Relaxed surfaces of RbOsP2O8 (C2/m)

Miller indices refer to the conventional cell with roughly a = 8.4 Å, b = 5.2 Å, c = 8.6 Å, beta = 93.3°. A slab's termination, or an adsorbate's site, needn't be the most stable one. Unless it was free, the lattice is the bulk crystal's, which may come from another functional.

A (001) slab (64 O, 8 Os, 16 P and 8 Rb atoms), relaxed in r2SCAN:
96
Lattice="9.6732 0 0 4.1274 8.7834 0 0 0 32.6" pbc="T T F"
Rb 0.063 0.043 8.275
Rb 6.963 4.434 8.275
O 9.282 2.81 9.092
O 6.51 7.202 9.092
O 4.817 3 9.21
O 11.717 7.391 9.21
P 8.936 2.615 10.521
P 4.201 2.691 10.513
P 6.163 7.006 10.521
P 11.101 7.083 10.513
O 3.999 1.157 10.748
O 2.772 3.309 10.655
O 10.899 5.549 10.748
O 9.673 7.701 10.655
O 8.816 1.087 10.825
O 7.525 3.225 10.797
O 6.043 5.478 10.826
O 4.752 7.617 10.797
O 9.879 3.192 11.598
O 7.106 7.584 11.598
O 4.987 3.183 11.777
O 11.888 7.575 11.777
Os 11.451 4.221 12.049
Os 8.678 8.613 12.049
Os 6.565 4.189 12.195
Os 13.466 8.58 12.195
O 1.256 0.818 12.548
O 6.116 0.847 12.522
O 3.343 5.239 12.522
O 8.156 5.209 12.548
O 2.312 2.899 13.386
O 9.212 7.291 13.386
O 3.56 0.729 13.475
O 7.095 2.892 13.541
O 10.46 5.121 13.475
O 4.322 7.284 13.541
O 8.373 0.765 13.575
O 5.6 5.156 13.575
P 2.153 1.375 13.692
P 9.053 5.766 13.692
P 6.927 1.346 13.752
P 4.154 5.738 13.752
O 6.398 1.043 15.094
O 1.676 1.142 15.072
O 3.625 5.436 15.094
O 8.576 5.534 15.072
Rb 6.305 4.025 16.34
Rb 11.075 3.981 16.26
Rb 8.303 8.372 16.26
Rb 13.206 8.417 16.34
O 8.805 2.472 17.528
O 4.083 2.57 17.506
O 6.031 6.864 17.528
O 10.983 6.963 17.506
P 3.553 2.268 18.848
P 10.454 6.66 18.848
P 8.328 2.24 18.908
P 5.555 6.631 18.908
O 2.107 2.85 19.025
O 9.007 7.241 19.025
O 3.385 0.722 19.059
O 6.921 2.886 19.125
O 10.286 5.114 19.059
O 4.148 7.277 19.125
O 8.168 0.715 19.214
O 5.396 5.107 19.214
O 4.365 2.767 20.078
O 9.224 2.797 20.052
O 6.451 7.188 20.052
O 11.265 7.159 20.078
Os 10.815 3.817 20.405
Os 8.042 8.209 20.406
Os 5.93 3.785 20.551
Os 12.83 8.176 20.551
O 5.493 0.431 20.823
O 2.721 4.823 20.823
O 0.601 0.422 21.002
O 7.502 4.814 21.002
O 2.955 0.389 21.803
O 1.664 2.528 21.774
O 9.856 4.781 21.803
O 8.564 6.919 21.775
O 7.708 0.305 21.945
O 6.482 2.457 21.852
O 4.936 4.697 21.945
O 3.709 6.849 21.852
P 6.279 0.923 22.087
P 1.544 1 22.079
P 3.507 5.315 22.087
P 8.445 5.391 22.079
O 5.664 0.615 23.39
O 2.891 5.006 23.39
O 1.198 0.804 23.508
O 8.099 5.196 23.508
Rb 10.418 3.572 24.325
Rb 7.645 7.963 24.325

A (021) slab (80 O, 10 Os, 20 P and 10 Rb atoms, net moment 0.1 μB), relaxed in r2SCAN with the first 44 atoms held:
120
Lattice="9.9869 0 0 -2.0933 14.3282 0 0 0 27.8894" pbc="T T F"
O -0.463 6.639 11.779
O 3.484 13.803 11.779
P 5.072 0.901 12.145
P -0.968 8.065 12.145
O 8.536 0.636 12.418
O 2.495 7.8 12.418
O 3.646 1.039 12.503
O 0.649 4.247 12.501
O 7.593 8.203 12.503
O 4.596 11.411 12.501
Rb 5.293 6.401 12.908
Rb -0.747 13.565 12.908
O 5.99 1.391 13.315
O 2.993 4.599 13.313
O -0.05 8.555 13.315
O 6.94 11.763 13.313
O 8.091 5.001 13.398
O 2.051 12.166 13.398
P 1.568 4.737 13.67
P 5.514 11.901 13.67
O 1.062 6.163 14.037
O 5.009 13.327 14.037
Os 7.663 0.837 14.147
Os 1.623 8.001 14.147
O 8.224 2.676 14.258
O 2.184 9.84 14.258
P 7.719 4.101 14.624
P 1.679 11.265 14.624
O 1.195 3.837 14.897
O 5.142 11.001 14.897
O 9.336 0.283 14.98
O 6.293 4.239 14.982
O 3.296 7.448 14.98
O 0.253 11.403 14.982
Rb 3.993 2.437 15.387
Rb 7.94 9.601 15.387
O 1.693 0.635 15.792
O 8.637 4.591 15.794
O 5.64 7.8 15.792
O 2.597 11.755 15.794
O 6.791 1.038 15.877
O 0.751 8.202 15.877
P 0.267 0.774 16.149
P 4.214 7.938 16.149
O 5.639 1.915 7.567
O -0.402 9.079 7.567
O 1.501 5.615 8.136
O 5.449 12.778 8.136
Rb 4.091 6.945 8.313
Rb -1.949 14.109 8.313
O 6.633 5.866 8.459
O 0.592 13.029 8.459
P 0.347 5.79 9.015
P 4.295 12.954 9.016
Os 6.241 1.824 9.125
O -0.52 6.99 9.086
Os 0.201 8.988 9.125
O 3.428 14.154 9.085
O 7.047 3.524 9.249
O 1.007 10.687 9.248
P 6.388 4.953 9.609
P 0.348 12.117 9.609
O -0.044 4.639 9.902
O 3.903 11.803 9.903
O 7.841 1.005 10.026
O 1.801 8.17 10.026
O 4.971 4.809 10.082
O -1.069 11.973 10.082
O 0.244 1.356 10.706
O 4.191 8.52 10.707
Rb 2.731 3.126 10.775
Rb 6.678 10.291 10.775
O 5.419 1.829 10.915
O 7.296 5.374 10.852
O -0.621 8.993 10.915
O 1.256 12.538 10.852
P 8.825 1.518 11.162
P 2.785 8.682 11.162
O 8.368 2.947 11.523
O 2.328 10.111 11.524
Os 8.928 4.798 11.696
Os 2.888 11.963 11.696
O -0.223 2.205 16.489
O 3.723 9.368 16.49
Os 0.339 4.048 16.63
Os 4.287 11.214 16.63
O 0.871 5.898 16.717
O 4.819 13.061 16.719
P 6.444 0.16 17.131
P 0.397 7.322 17.126
O 2.052 3.594 17.445
O 3.836 6.992 17.365
O 5.998 10.757 17.445
O 7.783 14.16 17.363
O 5.021 0.279 17.493
O -1.025 7.442 17.49
Rb 6.709 5.661 17.897
Rb 0.667 12.841 17.891
O 7.434 0.74 18.214
O 1.386 7.908 18.216
O -0.421 4.119 18.419
O 3.525 11.283 18.419
P 2.543 4.12 18.855
P 6.492 11.278 18.856
O 2.021 5.578 18.983
O 5.977 12.737 18.989
Os 9.024 0.089 19.142
O 0.029 1.76 19.058
O 3.972 3.895 19.061
Os 2.975 7.258 19.129
O 3.973 8.921 19.051
O 7.92 11.04 19.061
P -0.037 3.191 19.654
P 3.909 10.353 19.651
O 1.554 3.412 19.89
O 5.499 10.569 19.889
O 3.353 7.02 20.727
O 7.317 14.177 20.738
O 9.135 3.445 20.828
O 3.094 10.597 20.827

A (310) slab (80 O, 10 Os, 20 P and 10 Rb atoms), relaxed in r2SCAN with the first 36 atoms held:
120
Lattice="8.7859 0 0 -0.6997 16.7506 0 0 0 27.0523" pbc="T T F"
O 1.952 3.562 11.544
O 1.602 11.938 11.544
O 6.096 5.406 11.826
O 5.746 13.781 11.826
O 1.764 6.339 11.871
O 1.414 14.714 11.871
O 4.114 3.727 12.771
O 8.568 4.66 12.816
O 3.764 12.102 12.771
O 8.218 13.035 12.816
O 3.926 6.503 13.098
O 3.577 14.879 13.098
P 2.383 6.71 13.262
P 2.033 15.085 13.262
O 8.399 2.148 13.419
O 8.05 10.524 13.419
Rb 5.412 0.939 13.526
Os 5.238 5.127 13.526
Rb 5.063 9.314 13.526
Os 4.888 13.502 13.526
O 2.076 8.105 13.633
O 1.726 16.481 13.633
P 8.092 3.543 13.791
P 7.742 11.919 13.791
O 6.549 3.75 13.955
O 6.199 12.126 13.955
O 1.907 5.594 14.236
O 1.557 13.969 14.236
O 6.361 6.527 14.282
O 6.011 14.902 14.282
O -0.075 3.914 15.181
O 4.379 4.847 15.227
O -0.425 12.29 15.181
O 4.029 13.223 15.227
O -0.263 6.691 15.508
O -0.612 15.066 15.508
O 4.385 3.315 7.748
O 4.035 11.689 7.748
O 7.018 4.187 8.093
O 3.712 5.825 8.061
O 6.668 12.56 8.093
O 3.362 14.199 8.061
O 7.845 1.74 8.501
O 7.495 10.114 8.502
Rb 5.24 0.483 8.856
Os 5.138 4.287 8.899
P 2.553 6.246 8.9
Rb 4.89 8.857 8.855
Os 4.788 12.661 8.899
P 2.203 14.62 8.9
P 7.517 3.056 9.067
P 7.167 11.431 9.067
O 2.329 7.659 9.203
O 1.98 16.033 9.204
O 1.533 5.207 9.271
O 1.183 13.582 9.271
O 5.857 6.081 9.497
O 5.508 14.455 9.497
O 6.132 3.041 9.919
O 5.782 11.415 9.919
O 8.532 3.495 10.135
O 8.182 11.87 10.135
O 3.888 4.519 10.372
O 3.538 12.894 10.372
O 8.096 6.289 10.618
O 7.746 14.664 10.618
P 6.56 6.5 10.82
P 6.21 14.875 10.82
O 3.789 1.98 10.98
O 3.439 10.355 10.981
Os 0.638 4.934 11.099
Os 0.288 13.31 11.099
Rb 0.829 0.741 11.164
O 6.276 7.907 11.187
Rb 0.479 9.116 11.164
O 5.926 16.282 11.186
P 3.476 3.362 11.393
P 3.126 11.737 11.393
P 6.999 6.892 15.659
P 6.649 15.267 15.659
Rb 1.21 1.137 15.889
O 4.199 2.347 15.865
Rb 0.86 9.513 15.889
O 3.85 10.722 15.866
Os 1.051 5.319 15.953
Os 0.701 13.695 15.953
O 6.686 8.274 16.072
O 6.337 16.649 16.072
P 3.915 3.754 16.232
P 3.565 12.13 16.233
O 2.379 3.965 16.434
O 2.029 12.34 16.434
O 6.587 5.735 16.681
O 6.237 14.111 16.681
O 1.944 6.759 16.917
O 1.594 15.134 16.917
O 4.344 7.213 17.134
O 3.994 15.589 17.133
O 4.618 4.173 17.555
O 4.268 12.549 17.556
O 8.146 2.595 17.849
O 0.156 5.046 17.782
O 7.795 10.971 17.848
O -0.194 13.422 17.781
P 2.958 7.197 17.985
P 2.608 15.573 17.985
Rb 5.585 1.396 18.197
P 7.923 4.008 18.152
Os 5.338 5.967 18.153
Rb 5.235 9.771 18.197
P 7.572 12.384 18.152
Os 4.988 14.343 18.153
O 2.98 0.14 18.55
O 2.631 8.514 18.551
O 6.763 4.428 18.991
O 3.457 6.067 18.959
O 6.413 12.805 18.991
O 3.108 14.444 18.96
O 6.09 6.938 19.304
O 5.74 15.315 19.304

A (021) slab (80 O, 10 Os, 20 P and 10 Rb atoms), relaxed in r2SCAN with the first 42 atoms held:
120
Lattice="9.9869 0 0 -2.0933 14.3282 0 0 0 28.2947" pbc="T T F"
P 6.418 0.137 12.145
P 0.378 7.302 12.145
O 3.842 7.037 12.418
O 7.789 14.201 12.418
O 4.993 0.276 12.503
O 1.996 3.484 12.501
O -1.047 7.44 12.503
O 5.942 10.648 12.501
Rb 6.64 5.638 12.908
Rb 0.6 12.802 12.908
O 7.337 0.628 13.315
O 4.34 3.836 13.313
O 1.297 7.792 13.315
O 8.286 11 13.313
O -0.549 4.238 13.398
O 3.397 11.402 13.398
P 2.914 3.974 13.67
P 6.861 11.138 13.67
O 2.408 5.4 14.037
O 6.355 12.564 14.037
Os 9.01 0.074 14.147
Os 2.97 7.238 14.147
O 9.571 1.912 14.258
O 3.531 9.077 14.258
P 9.065 3.338 14.624
P 3.025 10.502 14.624
O 2.542 3.074 14.897
O 6.488 10.238 14.897
O 7.639 3.476 14.982
O 4.642 6.684 14.98
O 1.599 10.64 14.982
O -1.398 13.849 14.98
Rb 5.339 1.674 15.387
Rb -0.701 8.838 15.387
O -0.003 3.828 15.794
O 6.986 7.036 15.792
O 3.943 10.992 15.794
O 0.946 14.201 15.792
O 8.137 0.275 15.877
O 2.097 7.439 15.877
P 1.614 0.011 16.149
P 5.561 7.175 16.149
O 1.37 4.485 7.421
O 7.115 1.029 7.53
O 1.035 8.341 7.55
O 6.768 11.992 8.133
Rb -0.555 13.319 8.238
O 9.028 4.801 8.461
O 1.968 12.226 8.468
P 0.681 4.911 8.63
P 5.613 12.139 9.009
Os 7.62 0.949 9.114
Os 1.57 8.156 9.117
O 4.74 13.339 9.116
O 0.785 6.323 9.178
O 8.534 2.598 9.253
O 6.61 4.305 9.289
O 2.376 9.891 9.291
P 8.045 4.083 9.467
P 1.709 11.301 9.605
O 1.023 3.956 9.866
O 5.235 11.002 9.917
O 3.199 7.451 10.043
O 9.201 0.181 10.056
O 0.296 11.207 10.103
Rb 4.033 2.556 10.56
O 1.611 0.584 10.709
Rb 8.01 9.446 10.674
O 5.606 7.825 10.828
O 6.771 1.059 10.904
O 8.551 4.497 10.895
O 0.753 8.227 10.942
O 2.624 11.777 10.858
P 0.206 0.747 11.158
P 4.171 7.921 11.157
O -0.238 2.171 11.546
O 3.696 9.372 11.558
Os 0.305 4.037 11.669
Os 4.228 11.19 11.696
O 0.861 5.86 11.805
O 4.841 13.042 11.789
O 1.098 1.435 16.506
O 5.078 8.616 16.49
Os 1.711 3.287 16.598
Os 5.634 10.439 16.626
O 2.243 5.104 16.736
O 6.177 12.305 16.749
P 1.768 6.555 17.137
P 5.733 13.73 17.136
O 3.315 2.699 17.436
O 5.186 6.249 17.353
O 7.375 9.979 17.4
O -0.832 13.417 17.391
O 0.333 6.652 17.466
Rb 7.916 5.03 17.621
O 4.328 13.892 17.586
Rb 1.906 11.92 17.734
O 5.643 3.269 18.192
O 6.725 14.295 18.239
O 2.74 7.025 18.252
O 0.704 3.474 18.378
O 4.916 10.52 18.429
P 4.23 3.175 18.689
P 7.881 10.393 18.827
O 3.563 4.585 19.003
O -0.671 10.171 19.006
O 7.392 11.878 19.041
O 5.154 8.153 19.117
O 1.199 1.138 19.179
Os 4.369 6.32 19.178
Os -1.681 13.528 19.18
P 0.326 2.338 19.285
P 5.258 9.565 19.664
O 3.972 2.25 19.827
O 6.898 9.675 19.834
Rb 6.494 1.157 20.056
O 9.158 2.484 20.162
O 4.904 6.135 20.745
O -1.176 13.447 20.765
O 4.569 9.991 20.874

A (100) slab (48 O, 6 Os, 12 P and 6 Rb atoms), relaxed in r2SCAN:
72
Lattice="9.8577 0 0 4.3918 8.8333 0 0 0 28.3754" pbc="T T F"
O 3.98 1.143 8.557
O 11.105 5.559 8.556
O 1.445 0.575 8.701
O 8.57 4.991 8.701
P 2.557 1.354 9.267
P 9.682 5.771 9.266
O 2.062 2.828 9.525
O 9.188 7.245 9.524
Os 4.965 0.319 10.142
Os 12.089 4.736 10.142
Rb 8.753 2.413 10.174
O 4.197 4.231 10.164
Rb 6.02 6.828 10.174
O 11.322 8.648 10.164
O 5.621 2.123 10.378
O 12.745 6.54 10.377
O 3.106 0.753 10.649
O 10.231 5.17 10.648
P 5.16 3.44 11.112
P 12.285 7.857 11.112
O 6.35 4.24 11.479
O 13.475 8.655 11.48
O 2.361 4.328 12.024
O 9.486 8.744 12.024
O 4.346 2.859 12.304
O 11.47 7.276 12.304
O 10.129 2.98 12.741
O 7.397 7.395 12.741
P 11.238 3.866 13.151
P 8.505 8.282 13.151
O 3.569 0.733 13.856
O 10.694 5.149 13.856
Rb 0.628 0.355 14.186
O 6.048 1.956 14.191
Os 4.191 2.563 14.188
O 2.334 3.169 14.185
Rb 7.753 4.771 14.189
O 3.315 6.373 14.19
Os 11.316 6.979 14.188
O 9.458 7.586 14.186
O 4.812 4.392 14.519
O 11.937 8.809 14.519
P 7.002 1.259 15.225
P 4.268 5.676 15.225
O 8.11 2.146 15.634
O 5.376 6.563 15.634
O 4.035 2.266 16.071
O 11.161 6.683 16.071
O 6.021 0.798 16.352
O 3.287 5.215 16.352
O 2.032 0.886 16.897
O 9.156 5.303 16.896
P 3.222 1.685 17.263
P 10.346 6.102 17.263
O 5.275 4.372 17.726
O 12.4 8.789 17.727
O 2.761 3.002 17.998
O 9.886 7.419 17.999
Os 6.15 0.389 18.233
O 4.184 0.894 18.212
Rb 9.486 2.713 18.201
Os 3.417 4.806 18.233
O 11.309 5.31 18.212
Rb 6.753 7.131 18.201
O 6.319 2.297 18.851
O 3.586 6.714 18.852
P 5.824 3.771 19.108
P 12.949 8.188 19.109
O 9.67 0.134 19.675
O 6.936 4.551 19.674
O 4.402 3.983 19.818
O 11.526 8.4 19.819

A (11-2) slab (64 O, 8 Os, 16 P and 8 Rb atoms), relaxed in r2SCAN:
96
Lattice="9.6732 0 0 -1.3375 11.8403 0 0 0 27.6444" pbc="T T F"
O 1.86 5.894 8.025
O 6.699 5.896 8.024
O 2.617 0.55 8.245
O 7.456 0.55 8.247
O 0.546 9.999 8.647
O 5.384 10 8.649
O -0.05 7.356 8.871
O 4.787 7.356 8.871
O 2.894 10.638 9.016
O 7.731 10.638 9.022
Rb 2.046 3.117 9.119
Rb 6.884 3.117 9.119
P 1.385 6.767 9.103
P 6.221 6.767 9.103
Os -0.955 9.04 9.225
Os 3.882 9.04 9.224
P 1.407 11.263 9.189
P 6.244 11.264 9.192
O 2.25 8.006 9.473
O 7.086 8.006 9.476
O 1.209 5.918 10.429
O 6.045 5.918 10.428
O 1.154 11.457 10.646
O 5.989 11.458 10.648
O -0.205 2.961 11.046
O 4.633 2.961 11.047
O -0.545 9.085 11.064
O 4.285 9.087 11.064
O 3.308 6.93 11.828
O 8.144 6.931 11.828
O 2.696 4.255 11.97
O 7.533 4.256 11.969
P 4.135 3.695 12.23
P 8.971 3.695 12.23
Os 1.722 5.916 12.277
Os 6.559 5.917 12.276
P -0.684 8.12 12.331
P 4.152 8.121 12.331
Rb -1.283 11.804 12.272
Rb 3.553 11.805 12.272
O 0.752 7.585 12.6
O 5.59 7.587 12.596
O 0.142 4.915 12.711
O 4.978 4.916 12.71
O 4.015 2.766 13.481
O 8.85 2.767 13.481
O 3.65 8.92 13.461
O 8.487 8.921 13.46
O 2.259 5.96 14.163
O 7.093 5.961 14.163
O 1.284 11.646 14.184
O 6.121 11.647 14.184
O 1.294 3.811 14.934
O 6.131 3.811 14.934
O 0.683 1.142 15.045
O 5.519 1.139 15.048
P 2.119 0.607 15.313
P 6.957 0.606 15.314
Os -0.287 2.81 15.368
Os 4.55 2.809 15.368
P 2.137 5.032 15.414
P 6.973 5.032 15.414
Rb 1.381 8.763 15.373
Rb 6.218 8.762 15.372
O 3.576 4.47 15.675
O 8.412 4.472 15.674
O 2.964 1.796 15.816
O 7.801 1.797 15.816
O 1.64 5.766 16.598
O 6.476 5.766 16.598
O 0.643 11.482 16.58
O 5.486 11.48 16.58
O 3.782 9.109 16.996
O 8.617 9.11 16.998
O 0.226 2.808 17.216
O 5.064 2.809 17.216
O 4.022 0.72 18.169
O 8.859 0.721 18.171
Os 1.053 11.527 18.419
Os 5.889 11.527 18.421
P 0.051 1.96 18.542
P 4.887 1.959 18.542
Rb -0.611 5.61 18.525
Rb 4.224 5.609 18.525
P 3.527 9.303 18.453
P 8.364 9.304 18.455
O 2.04 9.929 18.623
O 6.877 9.929 18.628
O 1.485 1.371 18.773
O 6.321 1.37 18.774
O -0.448 10.568 18.997
O 4.388 10.567 18.995
O 3.653 8.177 19.398
O 8.492 8.177 19.399
O 4.41 2.83 19.62
O 9.248 2.833 19.619

A (511) slab (64 O, 8 Os, 16 P and 8 Rb atoms, net moment 1.2 μB), relaxed in r2SCAN with the first 39 atoms held:
96
Lattice="9.8648 0 0 -3.318 11.9518 0 0 0 28.7803" pbc="T T F"
P 1.824 0.711 12.07
Os -1.422 9.382 12.134
O 0.602 1.521 12.249
P -1.35 6.1 12.197
O 6.538 9.112 12.446
O 4.851 2.125 12.463
O -1.008 7.555 12.667
Rb 2.141 7.307 12.886
O 5.29 7.059 13.105
O 2.75 0.538 13.309
O 7.609 5.501 13.326
O 6.998 1.141 13.522
Os 5.704 5.232 13.638
P 5.632 8.514 13.574
P 5.777 1.951 13.702
O 4.411 9.323 13.754
O 3.8 4.963 13.95
O -1.205 9.927 13.967
O 6.119 3.406 14.171
Rb -0.597 3.158 14.39
O 2.552 2.91 14.609
O 4.871 1.352 14.83
O 6.558 8.34 14.813
O 0.942 8.944 15.027
Os 2.966 1.083 15.142
P 2.894 4.365 15.079
P -0.28 9.754 15.206
O 1.673 5.174 15.258
O 1.062 0.814 15.454
O 5.921 5.778 15.472
O 0.063 11.208 15.676
Rb 3.212 10.96 15.894
O 6.361 10.713 16.113
O 3.82 4.191 16.317
O -1.185 9.155 16.334
O 8.068 4.795 16.531
P 0.156 0.215 16.583
Os 6.775 8.886 16.647
P 6.847 5.604 16.71
O 7.212 3.183 8.282
O 7.331 6.903 8.57
Rb 3.47 7.469 8.713
O -0.689 5.086 8.806
O 8.858 1.423 9.269
P 7.612 2.189 9.432
Os 7.58 4.87 9.381
O 5.586 5.105 9.409
O 0.943 11.501 9.663
P 7.06 7.694 9.839
O 6.482 1.246 9.951
O 4.41 3.045 10.056
Rb 1.108 3.434 10.14
O 5.671 8.088 10.106
O -1.731 8.717 10.245
O 2.555 9.567 10.271
O 7.739 3.366 10.543
P 4.617 4.543 10.483
O 3.318 5.272 10.507
P 1.477 10.467 10.738
Os 4.686 1.219 10.756
O 7.567 6.317 10.884
O 2.758 1.314 10.99
O 0.417 9.627 11.507
Rb 4.96 11.366 11.503
O -1.856 11.216 11.597
O 5.428 4.626 11.812
O 1.918 11.577 11.779
O -0.165 5.282 11.913
O 8.835 1.035 16.859
O 3.211 1.72 16.935
O 3.485 6.662 16.949
O 7.199 7.056 17.183
O 4.952 8.629 17.258
O 5.909 5.004 17.793
Rb 0.354 7.224 17.768
O 1.118 0.007 17.88
Os 3.985 5.101 18.017
P 3.853 7.802 17.998
O 5.367 1.11 18.147
O 0.911 2.923 18.215
P 4.061 1.78 18.253
O 2.747 8.68 18.388
O 7.11 9.545 18.514
Rb 7.507 2.838 18.719
O 4.208 3.278 18.732
O -0.274 10.126 18.664
O 2.16 5.063 18.775
P -1.643 10.531 18.957
O 4.363 6.761 19.095
O 3.062 1.195 19.296
P 1.066 4.105 19.319
Os 1.116 1.423 19.374
O -0.186 4.836 19.56
O 9.412 1.181 19.94
O -1.949 11.36 20.19
O 1.523 3.081 20.442
